Relaxed structures from a DFT study of a Ge dangling bond (backed by two Ge and one O) near the interface of GeO2 on Ge(001)

They can include metastable forms and reference structures, such as a clean host or a free molecule. Learned potentials proposed many of the starting structures, and made any amorphous part.

A reaction's end (Ge124H7O63, charge -1), relaxed in HSE06:
194
Lattice="11.3532 0 0 0 11.3532 0 0.4811 -0.3806 28.5721" pbc="T T T"
O 5.015 4.844 0.134
H 4.341 9.294 0.07
O 5.827 0.543 0.567
O 3.163 2.835 0.845
O 8.58 8.242 0.81
H 11.163 5.438 1.032
Ge 7.219 1.357 1.322
Ge 2.037 7.43 1.292
Ge 9.768 9.478 1.323
Ge 1.973 1.656 1.447
Ge 4.284 4.032 1.526
Ge 10.195 4.369 1.539
Ge 3.862 9.171 1.501
Ge 7.457 7.119 1.665
Ge 0.196 8.394 2.658
Ge 3.048 11.182 2.714
Ge 8.609 11.191 2.663
Ge 0.184 2.752 2.764
Ge 5.916 2.781 2.831
Ge 2.947 5.636 2.758
Ge 5.736 8.356 2.867
Ge 8.743 5.598 3.031
Ge 10.072 1.268 4.096
Ge 4.486 1.258 4.164
Ge 1.553 4.202 4.201
Ge 1.518 9.88 4.15
Ge 7.187 9.864 4.179
Ge 7.257 4.167 4.316
Ge 4.395 6.912 4.285
Ge 10.217 7.051 4.271
Ge 3.022 2.729 5.539
Ge 8.707 2.694 5.604
Ge 2.956 8.428 5.581
Ge 8.676 8.463 5.574
Ge 0.11 11.257 5.594
Ge 5.812 5.545 5.714
Ge 0.201 5.591 5.688
Ge 5.851 11.26 5.664
Ge 1.565 1.339 6.968
Ge 10.097 4.148 7.029
Ge 7.268 7.031 7.01
Ge 4.394 9.828 7.017
Ge 7.283 1.317 7.062
Ge 4.395 4.105 7.073
Ge 1.604 7.015 7.079
Ge 10.063 9.853 7.05
Ge 2.97 -0.086 8.395
Ge 0.174 2.742 8.433
Ge 8.665 5.591 8.411
Ge 5.833 8.422 8.437
Ge 8.674 -0.09 8.498
Ge 5.847 2.719 8.473
Ge 3.007 5.572 8.482
Ge 11.492 8.421 8.455
Ge 4.381 1.306 9.847
Ge 7.261 4.191 9.846
Ge 1.581 9.85 9.837
Ge 10.118 1.341 9.881
Ge 1.565 4.154 9.885
Ge 4.446 6.994 9.881
Ge 10.065 6.988 9.865
Ge 7.23 9.835 9.887
Ge 0.19 -0.097 11.272
Ge 5.765 -0.113 11.273
Ge 3 2.735 11.293
Ge 8.709 2.815 11.254
Ge 5.842 5.561 11.301
Ge 11.485 5.575 11.282
Ge 3.002 8.434 11.254
Ge 8.646 8.402 11.296
Ge 7.184 1.415 12.549
Ge 1.573 7.016 12.646
Ge 1.603 1.301 12.724
Ge 4.39 4.173 12.729
Ge 7.24 6.968 12.738
Ge 10.119 9.829 12.658
Ge 10.109 4.179 12.765
Ge 4.37 9.83 12.753
Ge 8.616 -0.011 13.85
Ge 5.813 2.727 14.109
Ge 0.252 2.758 14.136
Ge 2.909 5.577 14.108
Ge 5.766 8.364 14.142
Ge 11.529 8.383 14.108
Ge 2.981 -0.1 14.225
Ge 8.722 5.647 14.187
Ge 10.055 1.276 15.327
Ge 7.313 9.874 15.269
Ge 7.243 4.171 15.489
Ge 4.48 1.272 15.62
Ge 1.514 4.265 15.649
Ge 10.282 6.914 15.646
Ge 4.236 7.013 15.609
Ge 1.521 9.812 15.643
Ge 9.169 8.922 16.493
Ge 8.881 2.866 16.74
Ge 10.856 10.78 16.667
Ge 6.012 -0.215 16.844
Ge 5.64 5.433 16.835
Ge 3.302 3.055 16.874
O 9.92 4.183 17.189
Ge 2.902 8.466 17.206
Ge 11.296 5.317 17.439
O 4.63 4.109 17.458
H 6.882 0.631 17.772
O 8.381 8.852 18.106
O 6.396 6.373 18.152
O 10.865 0.171 18.297
O 8.457 2.105 18.299
Ge 4.693 9.72 18.321
O 2.567 2.436 18.381
O 1.961 7.604 18.502
H 2.992 5.192 18.626
H 2.275 5.377 18.554
O 4.002 11.061 19.245
O 10.626 7.599 19.395
O 6.879 3.929 19.597
Ge 9.129 8.491 19.626
O 5.448 8.68 19.554
Ge 6.343 7.194 19.688
Ge 8.33 2.962 19.796
Ge 0.911 8.087 19.809
O 1.058 9.818 19.867
Ge 11.02 10.868 19.888
Ge 2.672 2.896 20.05
O 9.776 3.87 20.116
O 3.989 4 20.3
O 7.917 7.528 20.406
O 9.606 9.972 20.433
O 1.243 3.737 20.569
Ge 5.611 4.376 20.721
Ge 4.015 0.193 20.898
O 11.399 0.827 20.94
O 5.651 6.108 20.892
O 2.871 1.485 21.053
O 8.095 1.872 21.14
O 5.623 0.71 21.343
Ge 11.035 3.856 21.313
O 1.262 7.545 21.434
O 3.567 10.197 21.892
Ge 6.638 1.895 22.102
O 10.908 5.404 22.058
O 6.001 3.522 22.196
O 10.729 2.769 22.639
O 5.71 8.369 22.58
Ge 11.243 1.109 22.651
Ge 0.441 6.713 22.738
Ge 4.465 9.466 23.178
O 10.105 -0.029 23.26
O 3.43 2.84 23.617
O 10.463 7.523 23.59
O 1.305 0.987 23.671
O 7.039 1.49 23.732
O 7.723 6.384 23.703
O 1.723 6.256 23.841
Ge 6.134 7.134 23.765
H 3.929 3.565 24.004
O 4.685 6.116 23.964
O 3.272 8.603 24.112
O 5.085 10.782 24.142
Ge 3.196 6.915 24.532
Ge 6.603 0.081 24.644
Ge 2.126 2.225 24.584
Ge 9.26 6.698 24.585
O 7.966 10.344 24.636
Ge 9.564 -0.299 24.901
O 1.035 3.534 24.928
O 10.069 5.237 25.108
O 6.058 8.192 25.165
O 10.51 9.771 25.582
H 9.544 0.958 25.745
O 2.827 1.491 26.002
Ge 11.255 4.298 25.987
O 8.75 7.608 26.002
O 6.441 0.653 26.286
O 3.074 6.673 26.26
Ge 7.117 7.993 26.517
O 1.72 10.188 26.5
O 10.384 3.01 26.799
Ge 11.553 9.445 26.911
O 0.49 7.736 26.951
Ge 2.68 0.151 27.084
O 0.85 5.111 27.218
O 6.427 6.595 27.282
Ge 1.755 6.613 27.432
O 6.91 9.435 27.477
O 4.22 10.776 27.467
Ge 5.958 10.921 27.55
O 8.12 4.333 27.685
Ge 9.372 3.223 28.224
O 10.83 9.916 28.432
O 1.807 0.668 28.501
Ge 6.96 5.408 28.451
O 8.635 1.654 28.551
